Relaxed structures from a DFT study of interstitial Pt inside the layer in free-standing monolayer 1T-PtSe2

They can include metastable forms and reference structures, such as a clean host or a free molecule. Learned potentials proposed many of the starting structures, and made any amorphous part.

A slab (Pt26Se50, charge -2, net moment 2 μB), relaxed in rev-vdW-DF2:
76
Lattice="18.5935 0 0 -9.2967 16.1024 0 0 0 19" pbc="T T F"
Se 16.523 1.368 7.932
Se 9.446 13.625 7.93
Se 1.875 1.083 8.118
Se 13.003 1.103 8.134
Se 14.801 4.366 8.124
Se 11.182 10.635 8.123
Se 3.754 10.749 8.141
Se 7.456 10.709 8.133
Se 1.889 13.979 8.141
Se 5.678 14.014 8.134
Pt 9.065 15.968 8.089
Se 5.516 1.052 8.226
Se 9.27 1.076 8.18
Se -0.023 4.325 8.211
Se 3.668 4.251 8.227
Se 7.385 4.264 8.21
Se 11.102 4.29 8.168
Se -1.86 7.527 8.184
Se 1.863 7.514 8.184
Se 5.566 7.49 8.18
Se 9.266 7.47 8.167
Se 12.986 7.497 8.153
Se -3.708 10.727 8.184
Se 0.02 10.747 8.158
Se -5.563 13.92 8.21
Se -1.858 13.959 8.183
Pt 14.947 0.064 9.444
Pt 3.775 12.914 9.444
Pt 7.528 12.912 9.443
Pt 11.174 0.01 9.48
Pt 9.262 3.208 9.518
Pt 12.993 3.236 9.473
Pt -1.917 3.321 9.501
Pt 3.701 6.43 9.52
Pt 7.409 6.417 9.518
Pt 11.132 6.427 9.495
Pt -3.737 6.472 9.499
Pt -0.003 6.468 9.526
Pt -5.56 9.63 9.499
Pt 9.299 9.634 9.472
Pt -1.836 9.675 9.504
Pt 1.888 9.685 9.48
Pt 5.596 9.672 9.479
Pt -7.379 12.781 9.499
Pt -3.696 12.866 9.525
Pt 0.035 12.895 9.48
Pt -1.878 16.092 9.519
Pt 1.769 3.191 9.557
Pt 5.522 3.188 9.555
Pt -5.649 16.039 9.555
Se 11.154 2.144 10.815
Se 14.859 2.183 10.79
Se 9.277 5.356 10.84
Se 13.004 5.375 10.815
Se -3.69 8.605 10.845
Se 0.031 8.633 10.831
Se 3.73 8.613 10.819
Se 7.434 8.588 10.815
Se 11.157 8.575 10.814
Se -1.805 11.813 10.831
Se 1.912 11.839 10.788
Se 9.32 11.777 10.789
Se 5.628 11.852 10.773
Se 0.027 15.027 10.819
Se 3.781 15.051 10.773
Pt 0.235 0.135 10.914
Se 3.619 2.089 10.865
Se 7.408 2.124 10.858
Se 1.841 5.394 10.866
Se 5.543 5.353 10.858
Se -1.885 5.468 10.876
Se -5.504 11.736 10.875
Se -3.705 14.999 10.865
Se 7.423 15.02 10.882
Se -0.149 2.478 11.07
Se -7.224 14.733 11.069
